Relaxed structures from a DFT study of gaseous BH3(PMe3); name: trihydrido(trimethylphosphine)boron

They can include metastable forms and fragments. An ion may have rearranged or come apart. Learned potentials proposed many of the starting structures.

The neutral form of BH3(PMe3) (1 B, 3 C, 12 H and 1 P atoms, singlet), relaxed in ωB97X-D3(BJ):
17
pbc="F F F"
B -0.936 1.473 -0.936
H -0.188 1.802 -1.839
H -1.982 0.986 -1.326
H -1.088 2.339 -0.094
C -0.961 -0.611 1.366
P -0.039 0.061 -0.039
C 0.309 -1.368 -1.094
C 1.569 0.536 0.645
H -0.414 -1.426 1.863
H -1.15 0.198 2.086
H -1.932 -0.984 1.007
H -0.64 -1.753 -1.493
H 0.93 -1.041 -1.941
H 0.828 -2.167 -0.544
H 2.21 0.895 -0.173
H 1.422 1.364 1.354
H 2.06 -0.304 1.157

The cation of BH3(PMe3) (1 B, 3 C, 12 H and 1 P atoms, charge +1, doublet), relaxed in ωB97X-D3(BJ):
17
pbc="F F F"
B -0.768 1.228 -1.175
H -0.259 1.633 -2.165
H -2.054 1.22 -1.165
H -1.621 2.014 -0.619
C -0.99 -0.429 1.407
P 0.052 -0.029 0
C 0.412 -1.541 -0.902
C 1.605 0.646 0.604
H -0.475 -1.155 2.053
H -1.202 0.48 1.99
H -1.938 -0.868 1.062
H -0.524 -1.995 -1.26
H 1.051 -1.311 -1.767
H 0.933 -2.251 -0.243
H 2.254 0.894 -0.248
H 1.415 1.559 1.187
H 2.108 -0.096 1.241

The neutral form of BH2(PMe3) (1 B, 3 C, 11 H and 1 P atoms, doublet), relaxed in ωB97X-D3(BJ):
16
pbc="F F F"
B -1.844 -0.962 -0.104
H -2.6 -0.795 0.813
H -2.007 -1.739 -1.003
C 0.52 0.221 -1.64
P -0.209 -0.108 -0.012
C 1.148 -0.961 0.867
C -0.284 1.495 0.833
H 1.516 0.68 -1.547
H -0.144 0.886 -2.209
H 0.607 -0.73 -2.185
H 2.075 -0.367 0.861
H 1.33 -1.932 0.384
H 0.837 -1.147 1.905
H -0.955 2.167 0.28
H -0.701 1.341 1.839
H 0.713 1.95 0.917

The cation of BH2(PMe3) (1 B, 3 C, 11 H and 1 P atoms, charge +1, singlet), relaxed in ωB97X-D3(BJ):
16
pbc="F F F"
B -1.932 -0.4 -0.471
H -2.672 0.518 -0.626
H -2.235 -1.536 -0.657
C 0.786 0.176 -1.536
P -0.097 -0.02 0.022
C 0.636 -1.372 0.947
C 0.038 1.499 0.969
H 1.843 0.395 -1.322
H 0.356 1.008 -2.113
H 0.723 -0.75 -2.126
H 1.69 -1.145 1.163
H 0.574 -2.299 0.358
H 0.097 -1.513 1.895
H -0.391 2.332 0.394
H -0.51 1.398 1.918
H 1.096 1.709 1.185

The anion of BH2(PMe3) (1 B, 3 C, 11 H and 1 P atoms, charge -1, singlet), relaxed in ωB97X-D3(BJ):
16
pbc="F F F"
B 1.826 -0.362 -1.039
H 1.795 -0.26 -2.248
H 2.849 -0.281 -0.39
C -0.46 1.65 0.277
P 0.293 -0.049 -0.166
C -1.196 -0.718 -1.015
C 0.25 -0.743 1.537
H 0.286 2.191 0.883
H -0.592 2.206 -0.665
H -1.424 1.611 0.824
H -2.141 -0.302 -0.625
H -1.101 -0.463 -2.082
H -1.198 -1.812 -0.925
H -0.566 -0.33 2.153
H 1.217 -0.503 2.007
H 0.164 -1.836 1.476
